Relaxed point defects in Co2B (I4/mcm)

Each is one defect in a periodic cell, named by the atoms that it adds and removes. Nearby atoms may have rearranged, and its site needn't be the most stable one. Unless it was free, the lattice is the bulk crystal's, which may come from another functional.

One interstitial H atom (B16Co32H, net moment 42.1 μB), relaxed in r2SCAN with the lattice free:
49
Lattice="-9.8496 9.8496 0 14.7744 -14.7744 4.2777 -9.8496 19.6992 0" pbc="T T T"
Co -10.679 16.407 0.004
Co -13.945 22.99 0.004
B -2.463 7.39 1.063
H -7.388 9.849 1.063
B -4.903 9.849 1.063
B -7.388 12.334 1.063
B -9.846 14.774 1.063
B -7.388 17.213 1.063
B -9.873 19.698 1.063
B -12.312 22.157 1.063
B -14.778 24.623 1.063
Co 6.554 -5.758 2.132
Co 4.096 -1.635 2.141
Co 0.828 1.633 2.141
Co -0.83 3.291 2.123
Co 1.629 4.093 2.134
Co -1.63 5.757 2.132
Co -4.096 6.557 2.123
Co -0.838 8.219 2.132
Co -3.293 9.015 2.134
Co -4.088 11.479 2.132
Co -5.758 13.149 2.132
Co -6.554 15.604 2.134
Co -9.017 16.398 2.132
Co -11.482 20.532 2.134
Co 1.598 -0.865 2.155
Co -6.523 10.713 2.155
B 4.931 0 3.207
B 2.463 2.468 3.207
B 0.006 4.923 3.198
B -2.464 7.393 3.198
B -0.007 9.848 3.207
B -2.462 12.304 3.198
B -4.932 14.775 3.198
B -7.389 17.229 3.207
Co 8.251 -5.79 4.25
Co 6.523 -4.061 4.25
Co 13.936 -13.146 4.272
Co 11.479 -9.018 4.272
Co 9.017 -8.226 4.272
Co 5.757 -1.626 4.272
Co 3.295 -0.834 4.272
Co 6.553 0.83 4.27
Co 0.837 3.294 4.272
Co 3.293 4.091 4.27
Co 1.631 5.758 4.27
Co -0.829 6.558 4.264
Co -1.629 9.018 4.27
Co -4.096 13.14 4.264
